Orthorhombic Li2Au2Sn2Sb3As from first principles

This crystal was derived from LiTlSnP2 (P-4m2; itself a randomly generated crystal) by replacing P by Sb, then replacing Tl by Ag, then replacing 25% of the Sb by As in an ordered pattern, then replacing Ag by Au.

How was it computed?
Structure relaxed by PBE in the program VASP. Relaxed separately: the machine-learned potential SevenNet-l3i5.

Computing times, on virtual CPUs of a shared server
Method | k-points | One run
PBE (VASP) | 5×5×5 | 4 min on 2 CPUs
r2SCAN (VASP) | 5×5×5 | 4.1 min on 2 CPUs
SevenNet-l3i5 | n/a | under 1 s on 1 CPU
One run is the wall time to compute the 10-atom cell from scratch, at fixed geometry with those k-points, plus any analysis of its bands, orbitals and charges, which differs between methods.

The density of states is a broadened average over interpolated bands, and can be 20% or more from the value at the Fermi level itself.

Where are the atoms?
The crystal is orthorhombic (Fmm2). Its primitive cell in POSCAR format:
Li2Au2Sn2Sb3As
1.0
-2.8928 -3.8337 4.6705
-2.8928 -3.8337 -4.6705
7.6473 0.246 0
Li As Sb Sn Au
2 1 3 2 2
Direct
0.2597 0.2419 0.5017
0.7419 0.7597 0.5017
0.6344 0.1344 0.7688
0.1456 0.6456 0.7912
0.8555 0.8555 0.211
0.3555 0.3555 0.211
0.2624 0.7624 0.5127
0.7503 0.2503 0.5127
0.9843 0.0103 0.9946
0.5103 0.4843 0.9946

What does the calculation predict?
Method | Formation energy (eV/atom) | Volume per atom (Å³) | Bulk modulus (GPa) | Density of states at E_F (states/eV per atom)
PBE | −0.206 | 26.72 | n/a | 0.20
SevenNet-l3i5 | −0.219 | 26.79 | 43 | n/a

It has no band gap in PBE.

What is known of its stability?
At 0 K, SevenNet-l3i5 finds a vibration that is very soft or unstable.